Relaxed structures from a DFT study of the reaction Si-N + HBr → Si-Br + H-N of one molecule with one Si-N bond in hydrogenated amorphous silicon carbonitride (SiCN:H) with 39% H (modelled as Si36N22C28H54)

They can include metastable forms, forms that only their symmetry keeps from distorting, and reference structures, such as a clean host or a free molecule. Many lattices were held, and may come from another functional. Learned potentials proposed many of the starting structures, and made any amorphous part.

A cell of the film with the gas or its products, at a minimum along the reaction's path (1 Br, 28 C, 55 H, 22 N and 36 Si atoms), relaxed in r2SCAN+rVV10:
142
Lattice="11.5693 0.2679 -0.4327 0.2692 11.4984 0.0281 -0.4302 0.0328 11.6362" pbc="T T T"
C 7.907 11.172 0.107
Si 8.855 1.083 0.308
H 8.302 3.493 0.272
C 5.396 6.972 0.301
N 4.989 3.05 0.372
H 0.43 3.526 0.545
H 0.507 5.421 0.565
H 11.439 8.526 0.705
H 3.591 9.799 0.679
C 0.215 2.482 0.757
Si 3.441 3.742 0.923
C 8.048 2.687 0.979
H 11.05 2.776 1.127
Si 3.698 6.853 1.056
H 6.169 6.87 1.069
C 0.753 8.907 1.108
H 4.81 10.883 1.061
C 5.077 0.319 1.218
Si 1.795 1.572 1.169
Si 0.377 10.738 1.176
C 10.201 0.369 1.54
Si 6.3 3.152 1.54
Si 7.004 11.097 1.804
N 1.815 11.482 1.822
H 10.752 1.255 1.885
H 8.608 2.94 1.897
H 6.443 4.584 1.921
C 3.388 5.259 1.94
C 2.931 2.469 2.25
H 4.087 8.976 2.287
H 11.589 6.919 2.397
H 4.304 5.11 2.538
C 3.491 8.073 2.472
Si 4.337 1.309 2.586
Si 1.679 8.491 2.689
N 6.307 9.839 2.83
N 7.817 0.427 2.946
N 5.745 2.273 2.957
H 6.907 9.06 3.104
Si 9.712 11.322 3.209
H 9.659 9.834 3.268
Si 2.143 5.523 3.409
C 0.935 6.936 3.359
Si 2.145 11.373 3.501
H 5.656 6.798 3.647
N 1.486 9.819 3.801
C 3.677 0.13 3.889
Si 2.113 2.698 3.889
N 1.166 4.149 3.889
Si 6.897 1.484 3.979
Si 4.322 7.361 4.023
N 1.066 1.3 4.117
Si 5.364 10.419 4.227
H 7.329 3.658 4.272
H 0.66 7.064 4.415
N 7.754 2.804 4.633
N 3.363 5.952 4.629
N 10.297 0.265 4.746
H 10.79 5.755 4.667
H 1.206 9.533 4.727
N 10.53 3.119 4.888
H 5.473 4.457 4.981
C 5.935 0.419 5.149
C 4.761 8.845 5.149
Si 0.008 4.252 5.226
H 9.558 8.689 5.229
Si -0.165 1.349 5.313
C 3.251 2.81 5.424
Si 4.186 1.101 5.45
Si 4.082 4.573 5.493
H 8.569 5.617 5.489
H 3.874 9.143 5.73
Si 8.991 3.167 5.761
H 5.512 8.506 5.878
H 8.366 9.797 5.923
H 6.534 0.259 6.054
C 9.361 9.36 6.072
H 1.559 10.175 6.218
Si 10.684 10.666 6.213
C 8.665 4.91 6.321
H 0.821 8.552 6.302
N 0.961 4.24 6.674
N 0.763 1.477 6.782
H 1.515 5.087 6.817
C 0.82 9.557 6.75
N 3.833 0.318 6.936
Si 1.931 2.809 6.858
H 7.706 4.896 6.852
H 9.421 5.298 7.01
H 9.326 8.746 6.979
H 4.516 10.884 6.989
N 8.565 2.147 7.16
N 4.065 4.973 7.171
H 7.604 2.49 7.303
H 4.287 5.931 7.431
H 7.279 10.985 7.94
C 10.659 11.54 7.903
H 5.527 2.937 7.956
Br 6.718 7.099 8.221
Si 0.362 0.873 8.337
H 2.912 8.674 8.302
Si 8.847 0.976 8.404
Si 4.344 3.761 8.371
Si 1.694 9.535 8.399
Si 3.323 0.81 8.487
C 2.843 2.644 8.469
H 0.759 6.12 8.704
N 7.785 11.385 8.728
H 11.281 5.042 8.758
C 2.079 11.296 8.883
H 6.619 8.259 9.117
H 10.876 6.717 9.212
H 9.269 8.681 9.161
H 5.602 1.146 9.307
Si 10.936 10.394 9.428
N 0.218 2.201 9.515
C 0.126 5.736 9.51
H 4.675 4.424 9.647
N 0.641 8.922 9.667
C 4.698 0.736 9.763
H 6.669 9.391 9.923
Si 1.815 2.73 10.039
C 9.425 9.411 9.971
H 5.195 11.176 9.994
H 8.552 2.712 10.072
Si 7.838 10.334 10.135
C 9.025 1.722 10.165
Si 10.829 1.874 10.429
H 3.598 9.492 10.621
Si 1.937 11.302 10.713
H 9.688 8.828 10.859
N 2.032 4.109 11.101
Si 1.077 5.566 11.09
C 0.072 11.328 11.078
H 6.383 0.257 11.236
C 2.341 1.414 11.245
H 5.119 6.223 11.184
Si 1.393 8.555 11.228
C 2.783 9.762 11.303
Si 4.177 1.434 11.424
N 2.03 6.967 11.431
H 5.103 7.977 11.45

A cell of the film with the gas or its products, at a minimum along the reaction's path (1 Br, 28 C, 55 H, 22 N and 36 Si atoms), relaxed in r2SCAN+rVV10:
142
Lattice="11.5693 0.2679 -0.4327 0.2692 11.4984 0.0281 -0.4302 0.0328 11.6362" pbc="T T T"
C 7.887 11.151 0.073
Si 8.832 1.065 0.281
H 8.295 3.479 0.26
C 5.38 6.953 0.27
N 4.976 3.069 0.355
H 0.415 3.547 0.536
H 0.46 5.451 0.49
C 0.201 2.502 0.746
H 11.431 8.542 0.682
H 3.576 9.824 0.665
Si 3.429 3.758 0.909
C 8.033 2.671 0.961
Si 3.685 6.868 1.039
H 6.162 6.894 1.035
H 4.796 10.902 1.039
H 11.034 2.791 1.116
C 0.746 8.924 1.089
C 5.065 0.335 1.2
Si 1.781 1.59 1.155
Si 0.365 10.753 1.158
C 10.185 0.371 1.519
Si 6.294 3.159 1.52
Si 6.992 11.1 1.774
N 1.801 11.5 1.808
H 10.724 1.268 1.856
H 8.594 2.915 1.882
H 6.447 4.592 1.898
C 3.375 5.276 1.924
C 2.921 2.484 2.236
H 4.079 8.993 2.269
H 11.581 6.935 2.375
H 4.293 5.128 2.521
C 3.483 8.091 2.454
Si 4.327 1.322 2.569
Si 1.669 8.508 2.67
N 6.288 9.85 2.81
N 7.802 0.431 2.927
N 5.735 2.287 2.941
H 6.881 9.062 3.076
Si 9.699 11.332 3.191
C 0.926 6.951 3.339
H 9.653 9.844 3.262
Si 2.132 5.539 3.392
Si 2.131 11.389 3.487
H 5.645 6.811 3.624
N 1.476 9.832 3.785
C 3.665 0.144 3.874
Si 2.102 2.713 3.873
N 1.156 4.164 3.868
Si 6.887 1.492 3.959
Si 4.312 7.375 4.003
N 1.054 1.318 4.105
H 7.326 3.662 4.245
Si 5.354 10.434 4.209
H 0.647 7.082 4.394
N 7.741 2.81 4.625
H 10.782 5.774 4.635
N 3.353 5.968 4.613
N 10.28 0.286 4.731
H 1.194 9.545 4.71
Si 11.389 1.638 4.866
N 10.514 3.141 4.874
H 5.464 4.469 4.944
C 5.924 0.431 5.131
C 4.761 8.853 5.136
Si -0.004 4.27 5.202
H 9.558 8.697 5.229
Si 4.177 1.118 5.434
C 3.242 2.828 5.409
H 8.564 5.633 5.411
Si 4.079 4.587 5.469
Si 8.974 3.194 5.75
H 3.883 9.148 5.731
H 5.527 8.514 5.851
H 8.357 9.815 5.897
H 6.527 0.273 6.033
C 9.35 9.377 6.061
H 1.545 10.191 6.196
Si 10.672 10.688 6.199
C 8.669 4.961 6.27
H 0.806 8.57 6.294
N 0.952 4.264 6.648
C 0.808 9.579 6.734
N 0.749 1.503 6.768
Si 1.92 2.832 6.84
H 7.737 5.014 6.846
H 1.51 5.111 6.777
N 3.829 0.345 6.925
H 9.478 5.356 6.897
H 9.311 8.78 6.979
H 4.528 10.918 6.988
N 4.083 4.997 7.148
N 8.573 2.22 7.188
H 7.652 2.631 7.396
H 4.25 5.966 7.401
H 7.194 11.082 7.929
C 10.644 11.565 7.885
H 5.529 2.984 8.013
Si 0.344 0.9 8.322
H 2.906 8.709 8.281
Si 8.829 0.995 8.394
Si 4.325 3.801 8.374
Si 1.684 9.566 8.381
Si 3.311 0.84 8.473
C 2.828 2.675 8.455
H 0.852 6.147 8.66
N 7.772 11.402 8.702
C 2.066 11.326 8.866
H -0.22 4.808 9.092
H 10.942 6.765 9.109
H 9.289 8.677 9.154
H 5.592 1.168 9.298
H 8.959 5.253 9.29
C 0.183 5.767 9.438
Si 10.922 10.416 9.411
N 0.199 2.229 9.502
H 4.603 4.499 9.643
N 0.635 8.947 9.648
C 4.685 0.758 9.747
H 6.673 9.341 9.815
C 9.421 9.431 9.946
Si 1.799 2.749 10.026
Br 7.846 5.809 9.991
H 5.179 11.197 9.973
H 8.521 2.709 10.074
Si 7.791 10.295 10.079
C 9.012 1.727 10.156
Si 10.813 1.893 10.418
H 3.595 9.518 10.612
Si 1.925 11.323 10.696
H 9.677 8.865 10.848
N 2.017 4.128 11.089
Si 1.073 5.588 11.054
C 0.063 11.348 11.062
H 6.363 0.242 11.21
C 2.328 1.435 11.231
H 5.077 6.143 11.216
Si 1.384 8.578 11.209
H 5.09 7.914 11.343
C 2.775 9.784 11.287
Si 4.165 1.453 11.408
N 2.019 6.987 11.415

A cell of the film with the gas or its products, at a minimum along the reaction's path (1 Br, 28 C, 55 H, 22 N and 36 Si atoms), relaxed in r2SCAN+rVV10:
142
Lattice="11.5693 0.2679 -0.4327 0.2692 11.4984 0.0281 -0.4302 0.0328 11.6362" pbc="T T T"
H 5.613 7.955 0.142
H 8.211 3.304 0.222
C 7.892 10.9 0.214
Si 8.786 0.903 0.259
H 8.457 8.193 0.271
N 4.962 3.018 0.406
H 0.417 5.423 0.421
C 5.391 6.929 0.443
H 0.379 3.487 0.532
H 11.377 8.486 0.634
H 3.541 9.789 0.693
C 0.17 2.443 0.757
C 7.968 2.507 0.944
Si 3.41 3.702 0.935
H 4.806 10.846 1.044
H 11.02 2.738 1.142
Si 3.656 6.816 1.077
C 0.701 8.858 1.068
C 5.064 0.282 1.229
Si 1.759 1.532 1.163
H 6.09 6.655 1.239
Si 0.338 10.687 1.158
C 10.149 0.289 1.515
Si 6.276 3.068 1.579
H 10.669 1.206 1.824
H 8.581 2.752 1.831
N 1.764 11.442 1.807
C 3.344 5.219 1.944
Si 6.956 11.031 1.868
H 6.492 4.49 1.95
C 2.9 2.418 2.248
H 4.016 8.938 2.295
H 11.53 6.859 2.362
H 4.261 5.079 2.544
C 3.416 8.04 2.484
Si 4.298 1.252 2.603
Si 1.602 8.448 2.668
N 6.228 9.769 2.846
N 7.789 0.362 2.991
N 5.715 2.209 3.009
H 6.799 8.962 3.099
Si 9.687 11.264 3.212
C 0.872 6.885 3.326
H 9.645 9.776 3.265
Si 2.096 5.484 3.385
Si 2.066 11.33 3.491
H 5.579 6.767 3.658
N 1.136 4.104 3.835
N 1.377 9.782 3.77
Si 2.071 2.65 3.874
C 3.858 11.568 3.914
Si 6.853 1.38 4.033
Si 4.242 7.323 4.035
N 1.007 1.266 4.103
Si 5.269 10.35 4.227
H 0.591 7.013 4.381
H 10.776 5.744 4.585
N 3.29 5.911 4.628
H 1.083 9.5 4.692
N 10.472 3.118 4.761
N 10.525 11.731 4.771
Si 11.336 1.609 4.858
N 7.662 2.632 4.873
H 6.947 3.369 4.909
H 5.406 4.427 4.946
C 5.846 0.296 5.115
Si -0.033 4.226 5.14
H 8.459 5.626 5.104
H 9.558 8.687 5.146
C 4.676 8.789 5.17
Si 4.134 1.038 5.445
C 3.202 2.765 5.415
Si 4.019 4.534 5.479
Si 9.001 3.258 5.741
H 3.802 9.094 5.763
H 5.447 8.462 5.886
C 8.596 5.058 6.03
H 6.745 11.579 6.009
C 9.431 9.255 6.073
H 8.405 9.637 6.109
H 1.583 10.161 6.19
Si 10.688 10.626 6.202
H 0.852 8.539 6.293
N 0.895 4.208 6.612
H 7.655 5.092 6.595
H 9.354 5.57 6.633
C 0.846 9.549 6.73
N 0.696 1.47 6.767
Si 1.875 2.789 6.839
H 1.42 5.069 6.771
H 9.57 8.551 6.902
N 3.851 0.311 6.971
H 4.642 10.935 7.069
N 4.029 4.959 7.15
N 9.148 2.587 7.345
H 4.143 5.937 7.398
H 6.664 1.046 7.658
N 7.451 0.41 7.761
H 9.824 3.17 7.853
C 10.638 11.496 7.89
H 5.475 2.951 7.971
H 7.4 11.052 8.234
Si 0.333 0.848 8.325
Si 8.918 1.129 8.267
H 2.926 8.677 8.315
Si 4.285 3.764 8.371
Si 1.701 9.531 8.387
Si 3.309 0.819 8.502
C 2.785 2.642 8.463
H 1.006 6.125 8.65
H 9.001 9.075 8.85
C 2.065 11.294 8.88
H -0.094 4.776 8.988
H 11.025 6.712 8.982
H 5.596 1.249 9.364
C 0.283 5.729 9.371
Si 10.913 10.378 9.405
N 0.169 2.171 9.527
Br 6.311 8.848 9.481
H 4.593 4.447 9.645
N 0.638 8.912 9.644
C 4.705 0.766 9.774
C 9.441 9.295 9.831
Si 1.775 2.699 10.047
H 5.242 11.21 9.951
C 8.962 1.617 10.136
H 8.451 2.593 10.098
H 9.917 8.347 10.122
Si 10.775 1.822 10.44
H 3.593 9.47 10.649
Si 1.911 11.275 10.708
Si 1.08 5.545 11.034
Si 7.98 9.387 10.983
N 2.002 4.072 11.111
C 0.043 11.293 11.068
C 2.32 1.382 11.246
H 5.138 6.307 11.22
Si 1.377 8.528 11.209
H 6.67 11.274 11.17
C 2.758 9.74 11.309
Si 4.164 1.41 11.444
N 2.022 6.939 11.423

A cell of the film after the reaction (1 Br, 28 C, 55 H, 22 N and 36 Si atoms), relaxed in r2SCAN+rVV10:
142
Lattice="11.5693 0.2679 -0.4327 0.2692 11.4984 0.0281 -0.4302 0.0328 11.6362" pbc="T T T"
H 5.608 7.959 0.139
H 8.207 3.304 0.216
C 7.889 10.9 0.213
Si 8.783 0.904 0.256
H 8.446 8.193 0.275
N 4.959 3.021 0.404
H 0.415 5.425 0.419
C 5.39 6.934 0.444
H 0.375 3.487 0.528
H 11.377 8.487 0.636
H 3.539 9.792 0.694
C 0.167 2.444 0.755
C 7.966 2.508 0.939
Si 3.407 3.704 0.934
H 4.805 10.848 1.043
H 11.017 2.739 1.139
Si 3.655 6.817 1.078
C 0.701 8.859 1.067
C 5.063 0.285 1.228
Si 1.756 1.534 1.161
H 6.09 6.666 1.242
Si 0.337 10.689 1.156
C 10.147 0.289 1.513
Si 6.274 3.071 1.575
H 10.666 1.207 1.821
H 8.58 2.755 1.825
N 1.763 11.444 1.806
H 6.492 4.493 1.946
C 3.342 5.22 1.944
Si 6.955 11.034 1.867
C 2.897 2.42 2.247
H 4.015 8.94 2.296
H 11.528 6.861 2.362
H 4.259 5.078 2.545
C 3.415 8.041 2.485
Si 4.296 1.255 2.602
Si 1.601 8.45 2.668
N 6.227 9.772 2.846
N 7.787 0.365 2.988
N 5.713 2.213 3.005
H 6.795 8.962 3.095
Si 9.685 11.265 3.21
C 0.87 6.887 3.327
H 9.64 9.777 3.264
Si 2.093 5.486 3.385
Si 2.065 11.333 3.49
H 5.577 6.768 3.658
N 1.133 4.106 3.835
N 1.375 9.784 3.768
Si 2.068 2.652 3.873
C 3.857 11.57 3.914
Si 6.851 1.385 4.029
Si 4.241 7.325 4.036
N 1.005 1.268 4.102
Si 5.269 10.353 4.227
H 0.588 7.016 4.381
H 10.773 5.744 4.585
N 3.288 5.913 4.628
H 1.086 9.502 4.693
N 10.47 3.118 4.763
N 10.524 11.731 4.77
Si 11.335 1.61 4.857
N 7.661 2.638 4.865
H 6.946 3.375 4.901
H 5.404 4.428 4.942
C 5.845 0.301 5.113
Si -0.036 4.227 5.141
H 8.461 5.631 5.121
H 9.576 8.679 5.141
C 4.677 8.791 5.17
Si 4.134 1.042 5.444
C 3.2 2.767 5.415
Si 4.017 4.536 5.478
Si 8.997 3.256 5.741
H 3.806 9.096 5.768
H 5.451 8.463 5.883
C 8.599 5.055 6.042
H 6.748 11.589 6.006
C 9.443 9.246 6.068
H 8.412 9.617 6.102
H 1.589 10.164 6.191
Si 10.692 10.624 6.199
H 0.859 8.542 6.29
N 0.893 4.209 6.612
H 7.66 5.089 6.61
H 9.362 5.56 6.646
C 0.851 9.552 6.728
N 0.696 1.47 6.767
Si 1.873 2.791 6.838
H 1.417 5.071 6.771
H 9.587 8.542 6.896
N 3.857 0.315 6.972
N 4.03 4.961 7.149
H 4.667 10.951 7.076
N 9.135 2.579 7.345
H 4.145 5.939 7.397
H 6.65 0.994 7.695
N 7.457 0.379 7.762
H 9.796 3.17 7.861
C 10.639 11.492 7.888
H 5.475 2.953 7.975
H 7.44 10.999 8.217
Si 0.333 0.848 8.324
Si 8.915 1.119 8.265
H 2.928 8.677 8.316
Si 4.284 3.767 8.372
Si 1.704 9.533 8.386
Si 3.309 0.822 8.502
C 2.783 2.645 8.462
H 1.007 6.131 8.65
H 9.018 9.038 8.862
C 2.066 11.296 8.879
H -0.092 4.781 8.984
H 11.026 6.715 8.98
H 5.596 1.251 9.367
C 0.284 5.733 9.37
Si 10.914 10.376 9.404
N 0.167 2.171 9.525
Br 6.316 8.843 9.478
H 4.589 4.451 9.645
N 0.64 8.912 9.642
C 4.704 0.768 9.775
C 9.447 9.288 9.841
Si 1.772 2.7 10.046
H 5.24 11.211 9.953
C 8.959 1.615 10.132
H 8.449 2.591 10.093
H 9.934 8.354 10.157
Si 10.772 1.821 10.437
H 3.593 9.472 10.651
Si 1.911 11.277 10.707
Si 1.079 5.548 11.032
Si 7.978 9.385 10.985
N 1.999 4.074 11.11
C 0.042 11.293 11.067
C 2.317 1.384 11.245
H 5.141 6.309 11.224
Si 1.377 8.529 11.208
H 6.668 11.274 11.168
C 2.758 9.742 11.309
Si 4.162 1.412 11.443
N 2.021 6.941 11.423

A cell of the film with the gas or its products, at a minimum along the reaction's path (1 Br, 28 C, 55 H, 22 N and 36 Si atoms), relaxed in r2SCAN+rVV10:
142
Lattice="11.2074 -0.1609 0 -0.1613 11.5685 -0.4409 -0.002 -0.445 11.0987" pbc="T T T"
C 5.545 8.325 -0.266
C 1.015 8.088 -0.157
Si 3.738 2.122 -0.025
Br 11.074 4.758 0.131
H 0.148 8.697 0.144
N 3.342 3.8 0.229
N 8.048 6.811 0.24
C 5.62 2.36 0.332
H 9.065 6.877 0.309
N 6.548 10.957 0.282
Si 4.636 6.846 0.402
Si 7.432 5.212 0.535
H 6.201 0.254 0.644
N 5.682 5.447 0.674
H 1.536 7.741 0.728
H 10.075 10.574 0.666
N 9.068 10.526 0.794
Si 2.865 11.015 0.826
Si 5.812 9.618 1.01
Si 4.883 3.97 1.074
H 5.905 1.776 1.216
N 3.189 1.18 1.313
H 0.642 11.243 1.395
N 4.292 10.211 1.645
H 3.037 8.082 1.781
H 0.331 2.139 1.907
C 3.67 7.209 1.928
H 7.227 8.026 1.945
N 7.058 9.029 2.041
H 1.137 9.667 2.048
C 1.426 10.721 1.95
H 3.029 6.343 2.133
C 8.01 4.548 2.184
H 9.103 4.535 2.245
H 7.658 3.516 2.328
Si 8.56 9.824 2.338
H 0.395 4.677 2.507
H 10.464 11.029 2.576
H 9.543 8.756 2.659
C 4.269 3.607 2.771
H 4.301 7.408 2.791
Si 3.478 1.914 2.921
H 3.543 4.395 3.006
H 7.608 5.158 3.003
H 5.748 1.229 3.293
Si 0.45 2.504 3.339
Si 4.471 10.711 3.313
N 0.519 4.216 3.416
H 5.045 3.633 3.536
H 1.264 7.196 3.749
C 4.797 0.95 3.767
H 5.791 7.421 3.82
N 8.483 10.827 3.871
H 9.417 2.144 4.021
Si 1.762 -0.189 4.144
C 1.995 1.728 4.083
H 3.855 6.078 4.141
N 2.984 10.505 4.231
Si 10.226 -0.043 4.325
N 10.3 1.691 4.262
N 5.822 10.081 4.272
H 7.185 1.905 4.655
C 1.335 6.809 4.777
N 0.237 11.117 4.809
H 5.154 4.709 4.899
Si 0.551 5.095 4.886
H 9.422 5.708 4.915
Si 5.769 8.441 4.891
Si 7.138 11.068 4.983
Si 3.157 6.795 5.202
H 8.211 8.193 5.274
H 0.764 7.507 5.406
Si 5.02 1.264 5.579
C 6.878 1.356 5.556
C 10.049 5.123 5.601
H 9.587 4.137 5.721
C 4.059 8.367 5.745
Si 2.233 2.521 5.817
C 7.343 7.948 5.903
Si 3.427 10.16 5.857
N 1.555 4.139 5.958
H 7.307 4.556 6.003
H 7.288 6.854 5.995
Si 4.893 4.373 6.311
C 4.041 2.641 6.407
H 9.553 1.916 6.558
H 10.034 5.624 6.576
N 4.697 -0.095 6.696
C 6.718 4.147 6.836
C 3.693 5.803 6.831
H 0.201 2.143 6.888
C 7.322 10.651 6.883
Si 0.758 -0.155 6.954
C 1.161 1.653 7.105
Si 7.253 2.343 7.092
C 2.091 10.412 7.131
Si 2.081 5.048 7.325
H 1.652 9.424 7.294
Si 4.213 7.517 7.377
H 10.156 9.714 7.425
C 9.002 1.877 7.505
Si 7.215 8.856 7.534
C 10.356 10.778 7.623
H 6.986 4.75 7.712
H 1.092 6.103 7.667
Si 5.885 -0.179 7.979
N 5.69 8.138 8.007
Si 8.857 0.123 8.206
Si 4.476 2.253 8.229
H 9.521 2.492 8.251
C 6.167 1.593 8.426
H 10.801 10.788 8.635
H 0.734 8.785 8.705
Si 2.998 11.015 8.737
Si 1.598 2.144 8.813
N 3.292 8.122 8.769
N 4.589 3.846 8.896
N 1.93 3.987 8.85
C 4.812 10.586 8.959
H 6.926 6.258 9.085
H 5.508 4.154 9.201
H 9.144 8.584 9.217
C 3.18 1.315 9.32
H 7.843 4.084 9.317
C 8.064 8.798 9.308
H 1.097 4.334 9.422
Si 4.837 8.775 9.357
H 3.295 6.615 9.627
Si 1.861 8.642 9.656
H 0.488 1.985 9.776
Si 3.328 4.32 9.947
C 8.377 0.439 10.04
Si 6.99 1.86 10.102
Si 7.219 7.294 10.115
N 2.41 10.201 10.247
H 5.178 -0.346 10.262
C 7.853 3.532 10.265
H 8.927 3.353 10.437
N 3.442 5.916 10.361
H 9.272 0.923 10.475
H 0.606 6.748 10.461
Si 8.021 10.375 10.525

A cell of the film after the reaction (1 Br, 28 C, 55 H, 22 N and 36 Si atoms), relaxed in r2SCAN+rVV10:
142
Lattice="11.2074 -0.1609 0 -0.1613 11.5685 -0.4409 -0.002 -0.445 11.0987" pbc="T T T"
C 5.573 8.367 -0.251
C 0.998 7.944 -0.201
Si 3.729 2.148 0.005
H 0.088 8.494 0.084
N 3.353 3.843 0.198
N 8.143 6.821 0.183
N 6.547 10.983 0.241
C 5.62 2.391 0.367
Si 7.461 5.263 0.542
Si 4.706 6.889 0.462
H 6.279 0.325 0.726
H 1.516 7.606 0.691
H 10.07 10.632 0.677
N 5.722 5.474 0.762
N 9.062 10.573 0.795
Si 2.859 11.03 0.848
H 8.571 7.299 0.972
Si 5.81 9.674 1.003
Si 4.869 4.006 1.087
N 3.156 1.203 1.337
H 5.904 1.821 1.262
H 0.629 11.226 1.403
H 3.019 8.127 1.678
N 4.302 10.261 1.659
C 3.7 7.321 1.949
H 0.31 2.086 1.981
N 7.069 9.12 2.038
C 1.419 10.721 1.966
H 9.247 4.541 2.144
H 1.148 9.662 2.073
C 8.154 4.624 2.154
H 3.108 6.437 2.207
H 7.754 3.621 2.362
Si 8.565 9.907 2.352
H 0.571 4.67 2.492
H 6.908 8.273 2.577
H 10.437 11.121 2.58
H 9.542 8.828 2.68
C 4.204 3.639 2.768
H 4.252 7.652 2.824
Si 3.442 1.938 2.952
H 3.462 4.42 2.974
H 7.863 5.271 2.991
H 5.722 1.282 3.325
Si 4.465 10.749 3.329
Si 0.44 2.5 3.395
N 0.495 4.22 3.399
H 4.953 3.695 3.559
H 1.386 7.149 3.616
C 4.773 0.989 3.794
H 5.821 7.481 3.841
N 8.478 10.876 3.904
C 1.975 1.737 4.144
H 9.407 2.193 4.111
H 4.011 6.143 4.103
Si 1.753 -0.177 4.155
N 2.977 10.517 4.237
N 10.291 1.735 4.337
N 5.82 10.115 4.279
Si 10.219 -0.001 4.359
H 7.143 1.948 4.684
C 1.428 6.808 4.661
N 0.23 11.116 4.802
H 5.17 4.628 4.91
Si 0.587 5.13 4.86
H 9.471 5.81 4.855
Si 5.769 8.494 4.932
Si 7.115 11.112 5.003
Si 3.241 6.811 5.15
H 0.865 7.552 5.242
H 8.219 8.256 5.289
Si 4.98 1.295 5.611
C 6.84 1.388 5.578
C 10.084 5.226 5.554
H 9.597 4.255 5.7
C 4.067 8.406 5.753
Si 2.188 2.542 5.915
C 7.355 7.989 5.915
Si 3.407 10.181 5.869
N 1.548 4.173 5.951
H 7.311 4.561 6.022
H 7.311 6.894 5.991
Si 4.891 4.37 6.338
C 4.007 2.655 6.454
H 10.084 5.75 6.516
H 9.511 1.941 6.551
N 4.662 -0.072 6.712
C 3.737 5.838 6.758
C 6.718 4.164 6.857
H 9.893 9.744 6.897
C 7.264 10.677 6.89
Si 0.711 -0.183 6.958
H 0.133 2.143 7.003
Si 7.222 2.358 7.12
C 2.069 10.407 7.149
C 1.09 1.642 7.194
Si 2.109 5.157 7.274
H 1.642 9.412 7.306
H 1.135 6.281 7.416
Si 4.221 7.52 7.369
C 10.226 10.64 7.446
C 8.972 1.877 7.503
Si 7.201 8.885 7.547
H 6.975 4.774 7.73
Si 5.844 -0.152 7.997
N 5.7 8.12 8.019
Si 8.822 0.117 8.183
Si 4.421 2.294 8.271
H 9.502 2.476 8.252
H 10.579 10.267 8.414
C 6.127 1.618 8.455
H 0.73 8.785 8.739
N 2.03 4.292 8.775
N 3.295 8.107 8.768
Si 2.993 10.987 8.777
N 4.61 3.903 8.888
Si 1.403 1.633 9.024
C 4.805 10.575 8.968
H 1.101 4.4 9.181
H 6.973 6.255 9.156
H 9.146 8.614 9.195
H 5.53 4.128 9.258
H 7.824 4.112 9.321
C 8.071 8.835 9.307
C 3.185 1.3 9.375
Si 4.839 8.767 9.362
H 0.78 0.368 9.509
H 3.348 6.651 9.719
Si 1.864 8.597 9.671
Si 3.324 4.396 9.912
C 8.377 0.455 10.023
Si 6.979 1.878 10.115
Si 7.251 7.336 10.137
H 5.182 -0.375 10.283
C 7.853 3.571 10.276
H 0.662 6.609 10.349
N 2.423 10.146 10.289
H 9.283 0.931 10.435
H 8.925 3.376 10.414
N 3.523 5.955 10.446
Br 0.117 2.796 10.547
Si 8.026 10.403 10.507
